Relaxed structures: amorphous Ti64Pb36 oxide

A learned potential made each cell by melting and quenching, and DFT then relaxed it at 0 K.

A cell of the glass, with its volume free (O62Pb14Ti24), relaxed in r2SCAN+rVV10:
100
Lattice="11.2125 0 0 0 11.2125 0 0 0 11.2125" pbc="T T T"
Ti 9.231 5.391 0.119
O 11.031 6.299 0.056
Pb 7.006 8.897 0.174
O 5.425 1.625 0.251
O 3.163 5.761 0.429
O 0.313 10.748 0.627
O 9.651 8.684 0.748
O 8.299 3.877 0.786
O 3.204 10.582 0.858
O 9.556 1.675 1.215
Pb 6.054 3.88 1.172
Ti 4.964 0.091 1.259
Ti 3.079 7.319 1.269
O 1.312 8.335 1.33
O 4.917 7.531 1.534
Ti 10.692 7.522 1.502
Pb 2.573 2.591 1.59
O 9.389 6.073 1.849
Ti 1.605 10.195 1.837
O 6.386 10.42 1.768
Pb 9.336 10.73 2.096
O 1.018 4.066 2.439
O 1.587 0.896 2.554
O 6.863 2.301 2.807
O 4.512 0.75 2.937
Pb 9.065 3.051 2.934
Ti 5.937 7.087 3.013
O 6.484 5.369 3.1
O 2.433 6.628 3.07
O 3.114 9.291 3.137
O 0.372 10.153 3.313
O 10.488 7.808 3.398
O 7.438 8.012 3.519
Ti 1.866 4.921 3.727
O 3.37 3.939 3.908
O 10.245 1.271 3.992
Pb 8.831 6.242 4.018
Ti 0.796 0.731 4.226
Ti 6.171 1.322 4.183
Ti 4.004 10.502 4.234
O 4.858 7.214 4.392
Ti 2.873 7.863 4.572
O 5.853 10.689 4.63
O 9.064 10.104 4.7
Ti 10.792 8.997 4.79
O 2.7 0.356 4.908
O 7.762 1.386 5.184
Pb 5.063 4.752 5.179
O 1.278 8.41 5.226
O 5.002 2.218 5.257
O 1.226 2.316 5.285
O 0.946 4.866 5.355
Pb 7.276 9.146 5.555
O 3.784 9.216 5.603
Ti 9.466 0.528 5.658
O 0.003 10.864 5.717
Ti 3.116 2.225 5.817
O 2.992 6.406 5.815
O 9.849 7.873 6.012
Ti 11.192 3.484 6.391
O 9.784 4.714 6.528
O 10.032 2.075 6.64
O 3.363 3.83 6.762
Ti 2.018 5.463 7.074
Pb 2.059 10.33 7.145
Ti 9.825 6.433 7.17
Pb 4.797 7.67 7.248
O 3.027 1.231 7.267
O 7.805 6.456 7.313
O 8.58 0.048 7.367
Pb 7.704 2.499 7.385
O 0.582 6.505 7.513
O 0.968 3.85 7.837
O 3.866 9.32 8.377
O 5.686 1.354 8.477
O 3.115 6.058 8.549
O 8.015 8.91 8.851
Pb 3.768 2.595 8.96
O 9.672 6.818 8.963
Ti 7.701 7.116 8.972
Ti 9.046 10.526 8.978
O 10.75 9.981 9.127
O 5.748 7.148 9.404
Pb 0.491 7.867 9.553
O 2.101 10.867 9.59
O 10.062 1.106 9.685
O 7.634 2.339 9.882
O 4.969 4.525 9.945
Ti 6.398 0.895 10.043
Ti 4.274 6.105 10.005
Ti 3.571 9.801 10.083
Pb 1.057 4.315 10.224
Ti 0.525 0.416 10.28
O 10.084 3.968 10.262
O 7.891 10.975 10.422
O 5.263 10.478 10.515
O 7.812 6.205 10.656
O 3.307 8.106 10.729
O 1.209 2.021 10.804
Ti 9.219 2.409 10.796

A cell of the glass, with its volume free (O62Pb14Ti24), relaxed in r2SCAN+rVV10:
100
Lattice="11.2068 0 0 0 11.2068 0 0 0 11.2068" pbc="T T T"
O 3.774 3.068 0.214
Pb 7.367 9.446 0.296
O 0.384 1.546 0.449
O 6.459 2.112 0.41
O 8.168 5.374 0.383
O 2.59 5.135 0.492
O 8.769 0.101 0.586
O 9.523 8.391 0.798
Ti 8.182 1.822 0.941
Ti 9.626 6.625 0.92
Pb 1.895 7.316 1.206
Ti 4.351 4.737 1.279
O 4.54 6.58 1.304
O 9.115 3.298 1.591
O 11.191 6.19 1.733
O 2.726 0.153 1.802
Pb 0.366 3.509 1.769
O 6.215 4.351 2.102
Ti 7.954 4.616 2.362
O 8.682 6.286 2.626
O 7.59 1.443 2.734
Pb 5.886 7.471 2.826
O 4.661 9.523 2.801
Pb 5.061 2.006 2.859
O 3.768 4.135 2.953
Ti 3.125 10.388 3.179
Pb 10.767 10.667 3.208
O 2.039 8.733 3.291
O 1.967 6.077 3.951
O 1.456 3.249 4.065
O 8.572 3.876 4.087
Pb 10.609 6.599 4.216
O 9.889 1.326 4.35
Ti 8.193 1.917 4.383
O 1.467 11.148 4.359
Ti 2.657 4.461 4.474
O 4.326 7.101 4.545
O 3.955 0.305 4.581
O 6.678 5.801 4.571
O 6.195 2.719 4.721
Ti 2.528 7.749 4.733
O 10.461 8.914 4.662
Pb 5.546 9.823 5.16
O 7.517 0.42 5.325
Ti 7.899 4.877 5.587
O 3.262 9.3 5.739
O 4.177 4.251 5.838
Ti 2.496 11.179 5.83
Pb 0.226 2.588 5.903
Ti 5.391 6.338 5.956
O 1.169 7.714 6.039
O 9.151 6.008 6.12
O 1.708 4.651 6.349
Ti 5.727 3.205 6.358
O 8.002 3.08 6.541
O 6.265 7.759 6.477
Ti 10.951 9.075 6.462
O 2.285 1.699 6.565
O 9.139 9.678 6.815
O 0.937 10.354 6.795
O 6.412 4.983 6.913
Ti 7.9 10.968 6.932
O 5.027 1.81 7.183
O 3.908 6.521 7.259
Ti 3.078 4.909 7.475
O 6.309 10.265 7.477
Pb 8.084 7.594 7.81
O 3.465 10.995 7.848
Pb 2.424 8.711 7.95
O 8.461 1.001 8.126
Ti 3.354 1.628 8.121
O 10.958 8.247 8.235
O 10.414 2.986 8.273
Ti 8.567 3.005 8.384
Pb 10.941 5.497 8.407
O 3.796 3.573 8.699
O 8.626 4.865 8.817
O 2.138 5.422 9.031
Ti 5.349 10.755 9.052
O 6.779 3.265 9.204
O 1.84 2.112 9.337
O 10.765 0.305 9.472
O 4.508 1.167 9.714
O 6.718 6.829 9.653
O 8.929 9.501 9.729
Ti 9.012 0.208 9.826
O 4.731 9.339 9.885
Ti 11.191 2.14 9.965
Pb 4.515 7.026 10.022
O 6.888 11.067 9.951
Ti 7.226 5.127 10.053
Ti 10.545 8.512 10.074
Ti 2.361 3.982 10.231
O 9.077 2.16 10.316
Ti 5.337 2.759 10.328
O 10.354 6.687 10.325
O 0.5 3.936 10.527
O 5.469 4.711 10.763
O 0.876 9.011 10.816
Pb 2.051 11.163 10.906

A cell of the glass, with its volume free (O62Pb14Ti24), relaxed in r2SCAN+rVV10:
100
Lattice="11.3088 0 0 0 11.3088 0 0 0 11.3088" pbc="T T T"
O 2.081 4.443 0.005
O 3.039 10.421 0.239
Ti 3.311 3.195 0.415
O 0.101 6.636 0.4
O 10.937 9.551 0.449
O 7.14 4.104 0.708
Ti 6.209 2.363 0.818
O 4.469 1.396 0.898
O 1.811 1.869 1.012
Ti 10.161 7.75 1.029
Pb 4.243 7.926 1.205
O 4.873 5.627 1.316
O 9.439 0.292 1.465
Ti 2.903 0.401 1.455
Pb 0.704 4.855 1.747
Ti 10.844 10.444 2.048
O 9.21 6.707 2.207
O 3.299 3.539 2.303
O 7.022 1.762 2.441
O 2.465 6.266 2.424
O 1.281 10.951 2.463
O 7.399 10.003 2.594
O 10.513 8.795 2.719
Pb 8.242 4.72 2.799
Ti 8.144 0.226 2.897
Ti 4.353 4.952 2.887
O 3.659 0.101 3.138
O 5.756 3.943 3.398
O 2.767 8.688 3.607
O 9.785 11.188 3.852
O 4.572 6.606 4.04
O 7.196 6.198 4.144
Ti 2.722 6.901 4.065
Pb 8.718 8.15 4.088
Ti 2.333 10.349 4.058
Ti 6.556 2.427 4.379
Pb 5.577 10.082 4.413
O 0.532 2.056 4.516
Pb 2.899 2.478 4.544
O 7.137 0.513 4.651
O 2.779 4.846 4.661
Ti 11.041 0.565 5.014
O 8.01 3.075 5.077
O 0.904 10.536 5.155
Ti 5.98 6.395 5.441
O 3.48 10.603 5.547
O 1.67 6.982 5.593
O 5.304 2.433 5.657
O 6.342 8.104 5.901
O 10.496 8.523 5.963
Pb 10.245 3.638 6.101
O 9.602 6.055 6.148
Ti 2.577 5.274 6.521
O 4.479 5.625 6.53
Ti 11.274 6.812 6.513
O 10.232 1.021 6.611
O 7.004 5.333 6.736
Pb 7.703 0.852 6.945
O 0.692 5.057 6.902
O 8.274 9.96 7.009
O 2.898 3.462 7.157
O 5.589 10.461 7.168
Ti 3.544 10.777 7.365
Ti 9.791 8.935 7.548
O 1.804 0.433 7.62
Pb 5.379 3.774 7.615
Ti 6.621 9.059 7.592
Ti 8.393 5.811 7.73
O 2.533 6.379 8.143
O 8.343 7.708 8.141
O 9.375 4.363 8.191
O 10.994 7.404 8.191
O 4.16 1.047 8.269
Ti 2.508 2.029 8.268
Ti 10.97 0.783 8.394
O 3.353 9.379 8.414
O 5.66 7.734 8.497
O 10.698 10.196 8.476
O 0.618 2.473 8.7
O 9.364 1.255 9.023
Ti 3.979 7.095 9.028
Pb 0.687 5.489 9.509
O 7.024 9.531 9.522
O 4.714 5.507 9.607
O 7.444 5.736 9.624
Ti 7.397 7.712 9.993
O 2.732 2.256 10.071
Pb 1.479 9.363 10.072
Pb 8.799 3.269 10.162
Pb 5.096 11.189 10.188
O 0.27 0.516 10.318
O 3.22 7.64 10.572
Pb 8.978 10.759 10.614
Ti 0.819 2.169 10.7
O 6.963 1.359 10.913
Ti 5.97 5.323 10.962
O 8.869 8.025 10.994
O 5.01 3.526 11.062
O 10.842 3.341 11.184
O 6.167 7.216 11.265
